Relaxed point defects in Gd2Zr2O7 (Fd-3m)

Each is one defect in a periodic cell, named by the atoms that it adds and removes. Nearby atoms may have rearranged, and its site needn't be the most stable one. Unless it was free, the lattice is the bulk crystal's, which may come from another functional.

One interstitial B atom (BGd16O56Zr16, net moment 1 μB), relaxed in r2SCAN with the lattice free:
89
Lattice="-0.0053 0.0207 10.5865 -0.016 10.5722 0.0207 -10.5483 -15.8111 15.854" pbc="T T T"
Gd -0.002 0.023 0.002
Zr -0.093 7.994 2.63
O -1.407 7.025 3.907
O -1.262 0.972 4.018
O -1.402 3.951 3.968
Zr -2.667 -2.652 5.299
Gd -2.563 2.544 5.422
Gd -0.045 5.213 5.358
O -1.263 -1.348 6.158
O -3.955 -1.621 6.619
O -4.035 1.288 6.644
O -3.911 4.143 6.571
O -1.698 6.581 6.564
O -1.118 1.289 6.653
O -1.251 3.949 7.025
Zr -5.235 -2.67 7.946
Zr -2.669 5.259 7.885
Gd -2.679 0.015 7.963
O -3.918 -3.983 8.957
O -1.299 -1.33 9.224
O -1.316 6.227 9.199
O -1.289 1.678 9.297
O -3.542 3.956 9.275
O -4.325 -1.359 9.439
O -4.001 1.343 9.416
Gd -2.508 -2.785 10.448
Gd -5.184 -5.231 10.492
Zr -5.356 0.097 10.528
Zr -0.045 5.242 10.514
Zr -2.721 2.494 10.645
O -1.428 4.012 11.425
O -6.348 -1.355 11.611
O -6.519 -9.143 11.793
O -6.86 -4.008 11.931
O -3.913 -3.88 11.909
O -4.01 0.809 11.948
O -4.006 3.585 11.925
O -0.92 6.614 11.866
O -1.474 1.392 11.97
O -1.554 -1.321 12.246
O -6.426 -6.478 12.727
Zr -8.213 -5.149 13.079
Zr -5.164 2.274 13.082
Gd -2.513 5.351 13.122
Gd -7.95 -10.543 13.234
Gd -5.325 -2.744 13.314
Zr -2.568 0.159 13.322
B -5.819 -5.884 13.79
O -4.757 -6.477 14.402
O -6.402 -4.767 14.366
O -9.125 -3.886 14.391
O -3.613 -1.325 14.353
O -9.633 -11.884 14.528
O -6.554 -8.909 14.5
O -8.897 -6.569 14.462
O -3.891 1.43 14.457
O -6.639 -1.392 14.607
O -9.21 -9.235 14.928
O -4.011 -3.957 14.953
Zr -7.91 -7.856 15.8
Gd -5.349 0.047 15.931
Gd -8.06 -2.468 16.017
Zr -5.172 -5.152 16.193
O -6.61 -6.532 16.85
O -7.066 -9.215 17.149
O -9.31 -6.988 17.109
O -6.366 -3.834 17.143
O -9.288 -11.493 17.198
O -9.244 -3.94 17.249
O -6.597 -1.258 17.696
Zr -7.975 -10.557 18.513
Gd -5.31 2.644 18.529
Gd -10.533 -13.209 18.558
Gd -7.955 -5.242 18.55
O -9.299 -9.177 19.381
O -6.628 -9.597 19.795
O -9.7 -6.502 19.767
O -8.808 -11.839 19.895
O -6.611 -6.584 19.917
O -6.568 -3.57 19.854
O -9.212 -3.902 20.12
Gd -8.086 -7.998 20.984
Zr -10.452 -5.158 21.291
Zr -7.971 -2.719 21.285
O -9.136 -6.409 22.379
O -9.143 -12.12 22.512
O -9.313 -9.261 22.459
Zr -10.446 -13.293 23.729
Gd -10.554 -7.893 23.747

One interstitial Ni atom (Gd16NiO56Zr16), relaxed in r2SCAN with the lattice free:
89
Lattice="-0.0203 -0.024 10.6198 0.0107 10.5659 -0.0241 -10.561 -15.8237 -15.8732" pbc="T T T"
Gd -10.521 -5.274 -15.841
Zr -10.531 -7.849 -13.27
Gd -10.489 -13.209 -13.151
O -9.247 -9.22 -12.276
O -8.777 -11.852 -11.92
O -9.535 -6.559 -11.92
O -9.219 -3.9 -11.61
Gd -10.471 -10.529 -10.564
Gd -7.852 -7.873 -10.58
Zr -10.436 -5.238 -10.574
Zr -7.915 -2.552 -10.632
O -9.199 -11.966 -9.283
O -6.182 -9.117 -9.254
O -9.199 -9.171 -9.224
O -9.252 -6.377 -9.248
O -6.567 -6.336 -9.13
O -8.389 -3.789 -9.01
Zr -10.276 -13.295 -7.965
Gd -7.898 -10.421 -7.874
Zr -5.325 -7.674 -7.873
Zr -8.056 -5.496 -7.855
Ni -7.379 -2.795 -7.783
O -6.561 -1.491 -6.669
O -9.585 -11.911 -6.579
O -6.484 -8.97 -6.6
O -9.149 -6.73 -6.635
O -6.595 -6.318 -6.568
O -9.135 -4.081 -6.615
O -4.186 -3.812 -6.212
O -9.062 -9.294 -6.139
Zr -7.758 -7.779 -5.36
Zr -10.494 -10.505 -5.313
Zr -5.225 -5.387 -5.276
Gd -5.278 -0.016 -5.268
Gd -8.009 -2.538 -5.083
O -6.492 -6.637 -4.068
O -6.237 -3.952 -4.098
O -3.915 1.322 -4.062
O -3.861 4.355 -4.07
O -6.975 -9.235 -3.988
O -9.15 -6.993 -3.969
O -3.958 -1.737 -3.96
O -9.26 -11.474 -3.908
O -9.22 -3.977 -3.849
O -6.597 -1.306 -3.525
Gd -2.518 0.132 -2.683
Gd -5.271 2.581 -2.661
Zr -2.491 5.208 -2.734
Zr -7.918 -10.477 -2.632
Gd -7.888 -5.352 -2.612
Zr -5.266 -2.666 -2.637
O -3.875 -3.981 -1.818
O -1.378 -1.275 -1.353
O -1.196 1.781 -1.363
O -3.5 3.951 -1.393
O -1.226 6.244 -1.432
O -6.565 -9.613 -1.311
O -6.531 -6.656 -1.306
O -4.42 -1.374 -1.283
O -6.528 -3.636 -1.17
O -3.856 1.287 -0.976
Gd -2.648 -2.672 -0.17
Gd -5.084 -5.419 -0.107
Zr -5.238 0.06 0.02
Zr -2.538 2.646 -0.045
O -1.341 4.084 0.849
O -6.455 -1.394 0.859
O -0.82 6.701 1.209
O -3.911 -3.95 1.271
O -3.836 -0.795 1.313
O -1.611 1.421 1.35
O -3.963 3.531 1.264
O -1.228 -1.203 1.817
Gd -4.864 -2.399 2.611
Gd -2.519 5.267 2.552
Zr -2.569 0.159 2.681
O -3.907 1.484 3.488
O -1.429 7.063 3.826
O -4.033 4.059 3.923
O -3.506 -1.189 4.02
O -1.214 4.001 3.964
O -1.272 0.985 4.06
Gd -2.611 2.675 5.221
Zr -2.671 -2.648 5.302
O -1.308 -1.339 6.16
O -1.699 6.533 6.512
O -0.809 1.229 6.711
O -1.22 3.846 7.069
Gd -0.076 7.933 7.854
